Relaxed structures: Pm-3m Ca3BiN(110) on Fd-3m Ge(110)

2 cells of Ca3BiN(110) on 3 of Ge(110), with [1-10] along [1-1-2]; the film is strained by +0.5% and +0.5% in the plane and −0.1% along its normal. The learned potential PET-MAD placed the film on the substrate, for up to three pairs of terminations. DFT then relaxed up to 6 Å on each side of the interface, with the rest of the substrate held and the rest of the film rigid, and the same atoms of each slab alone.

The interface (14 Bi, 42 Ca, 66 Ge, 6 H and 14 N atoms), relaxed in r2SCAN+rVV10:
142
Lattice="4.0008 5.658 0 -8.0016 5.658 0 0 0 60.48" pbc="T T F"
H 0.011 1.942 7.219
H -6 5.136 7.215
H -1.999 5.136 7.215
H 2.002 5.136 7.215
H -3.99 7.6 7.219
H 0.011 7.6 7.219
Ge -3.997 2.852 8.461
Ge 0.004 2.852 8.461
Ge -1.997 4.229 8.461
Ge 2.004 4.229 8.461
Ge -3.997 8.509 8.461
Ge -1.997 9.887 8.461
Ge 0.004 1.418 10.432
Ge -5.998 5.659 10.432
Ge -1.997 5.659 10.432
Ge 2.004 5.659 10.432
Ge -3.997 7.076 10.432
Ge 0.004 7.076 10.432
Ge -3.999 2.829 12.435
Ge 0.002 2.829 12.435
Ge -5.999 4.246 12.434
Ge -1.998 4.246 12.434
Ge 2.003 4.246 12.434
Ge -3.999 8.487 12.435
Ge 0 1.415 14.435
Ge -6.001 5.658 14.435
Ge -2 5.658 14.435
Ge 2 5.658 14.435
Ge -4.001 7.072 14.435
Ge 0 7.072 14.435
Ge -4.001 2.829 16.436
Ge 0 2.829 16.436
Ge -6.001 4.244 16.436
Ge -2 4.244 16.436
Ge 2 4.244 16.436
Ge -4.001 8.487 16.436
Ge 0 1.415 18.436
Ge -6.001 5.658 18.436
Ge -2 5.658 18.436
Ge 2 5.658 18.436
Ge -4.001 7.072 18.436
Ge 0 7.072 18.436
Ge -4.001 2.829 20.436
Ge 0 2.829 20.436
Ge -6.001 4.244 20.436
Ge -2 4.244 20.436
Ge 2 4.244 20.436
Ge -4.001 8.487 20.436
Ge 0 1.415 22.437
Ge -6.001 5.658 22.437
Ge -2 5.658 22.437
Ge 2 5.658 22.437
Ge -4.001 7.072 22.437
Ge 0 7.072 22.437
Ge -3.981 2.849 24.377
Ge -0.028 2.792 24.448
Ge -5.979 4.249 24.434
Ge 1.986 4.189 24.434
Ge -1.987 4.315 24.488
Ge -3.99 8.487 24.484
Ge 0.05 1.303 26.397
Ge 2.015 5.606 26.434
Ge 0.126 7.143 26.384
Ge -5.899 5.582 26.483
Ge -2.031 5.694 26.6
Ge -4.007 7.171 26.585
Ge -2.766 3.348 27.709
Ge -0.444 2.713 28.316
Ge 1.608 4.256 28.515
Ge -5.859 4.358 28.611
Ge -3.989 8.781 28.634
Ca -2.171 5.266 29.742
Ca -6.389 7.074 29.676
Ge -0.096 8.393 29.704
Ca -1.336 1.843 31.081
N -3.385 3.596 31.257
Bi 0.675 4.806 31.293
Bi -3.556 7.664 31.346
Ca -5.566 4.783 31.511
N -7.369 6.31 31.561
Ca -0.4 7.571 32.889
Ca -4.494 10.507 32.952
Ca -2.412 4.764 33.069
Ca -6.472 7.701 33.096
Bi -1.429 2.053 34.748
N -1.393 6.272 34.661
Ca -3.403 7.718 34.747
Bi -5.38 4.838 34.787
Ca 0.625 4.874 34.793
N -5.401 9.121 34.799
Ca -2.393 4.875 36.459
Ca -6.393 7.704 36.459
Ca -0.392 7.704 36.459
Ca -4.393 10.533 36.459
Ca -1.392 2.046 38.182
N -3.393 3.46 38.182
Ca -5.393 4.875 38.182
Bi 0.608 4.875 38.182
N -7.394 6.289 38.182
Bi -3.393 7.704 38.182
Ca -2.393 4.875 39.905
Ca -6.393 7.704 39.905
Ca -0.392 7.704 39.905
Ca -4.393 10.533 39.905
Bi -1.392 2.046 41.628
Bi -5.393 4.875 41.628
Ca 0.608 4.875 41.628
N -1.392 6.289 41.628
Ca -3.393 7.704 41.628
N -5.393 9.118 41.628
Ca -2.393 4.875 43.35
Ca -6.393 7.704 43.35
Ca -0.392 7.704 43.35
Ca -4.393 10.533 43.35
Ca -1.392 2.046 45.073
N -3.393 3.46 45.073
Ca -5.393 4.875 45.073
Bi 0.608 4.875 45.073
N -7.394 6.289 45.073
Bi -3.393 7.704 45.073
Ca -2.393 4.875 46.796
Ca -6.393 7.704 46.796
Ca -0.392 7.704 46.796
Ca -4.393 10.533 46.796
Bi -1.427 2.002 48.483
Bi -5.428 4.831 48.483
Ca 0.616 4.888 48.5
N -1.389 6.294 48.483
Ca -3.385 7.717 48.5
N -5.39 9.123 48.483
Ca -2.443 4.805 50.074
Ca -6.444 7.634 50.074
Ca -0.454 7.615 50.392
Ca -4.455 10.444 50.392
Ca -1.487 1.914 51.933
N -3.308 3.587 51.899
Ca -5.487 4.743 51.933
Bi 0.553 4.804 51.923
N -7.309 6.416 51.899
Bi -3.447 7.633 51.923
Ca -2.31 5.001 53.261
Ca -6.311 7.83 53.261

The strained slab of Pm-3m Ca3BiN(110) alone (14 Bi, 42 Ca and 14 N atoms), relaxed in r2SCAN+rVV10:
70
Lattice="4.0008 5.658 0 -8.0016 5.658 0 0 0 38.4" pbc="T T F"
Ca -2.284 5.002 7.564
Ca -6.285 7.831 7.564
Ca -1.465 1.916 8.899
N -3.287 3.583 8.92
Ca -5.466 4.745 8.899
Bi 0.564 4.786 8.888
N -7.288 6.412 8.92
Bi -3.437 7.615 8.888
Ca -0.446 7.601 10.429
Ca -4.447 10.43 10.429
Ca -2.433 4.79 10.743
Ca -6.434 7.62 10.743
Bi -1.412 1.989 12.315
Bi -5.413 4.818 12.315
Ca 0.627 4.874 12.323
N -1.381 6.277 12.317
Ca -3.374 7.703 12.323
N -5.382 9.106 12.317
Ca -2.381 4.862 14.032
Ca -6.382 7.691 14.032
Ca -0.381 7.691 14.032
Ca -4.381 10.52 14.032
Ca -1.381 2.033 15.755
N -3.381 3.447 15.755
Ca -5.381 4.862 15.755
Bi 0.62 4.862 15.755
N -7.382 6.276 15.755
Bi -3.381 7.691 15.755
Ca -2.381 4.862 17.477
Ca -6.382 7.691 17.477
Ca -0.381 7.691 17.477
Ca -4.381 10.52 17.477
Bi -1.381 2.033 19.2
Bi -5.381 4.862 19.2
Ca 0.62 4.862 19.2
N -1.381 6.276 19.2
Ca -3.381 7.691 19.2
N -5.381 9.105 19.2
Ca -2.381 4.862 20.923
Ca -6.382 7.691 20.923
Ca -0.381 7.691 20.923
Ca -4.381 10.52 20.923
Ca -1.381 2.033 22.645
N -3.381 3.447 22.645
Ca -5.381 4.862 22.645
Bi 0.62 4.862 22.645
N -7.382 6.276 22.645
Bi -3.381 7.691 22.645
Ca -2.381 4.862 24.368
Ca -6.382 7.691 24.368
Ca -0.381 7.691 24.368
Ca -4.381 10.52 24.368
Bi -1.416 1.989 26.056
Bi -5.417 4.818 26.056
Ca 0.627 4.875 26.072
N -1.378 6.281 26.055
Ca -3.373 7.704 26.072
N -5.379 9.11 26.055
Ca -2.432 4.793 27.647
Ca -6.433 7.622 27.647
Ca -0.443 7.603 27.965
Ca -4.443 10.432 27.965
Ca -1.475 1.901 29.505
N -3.296 3.575 29.472
Ca -5.476 4.731 29.505
Bi 0.565 4.792 29.495
N -7.297 6.403 29.472
Bi -3.436 7.62 29.495
Ca -2.298 4.988 30.834
Ca -6.299 7.817 30.834
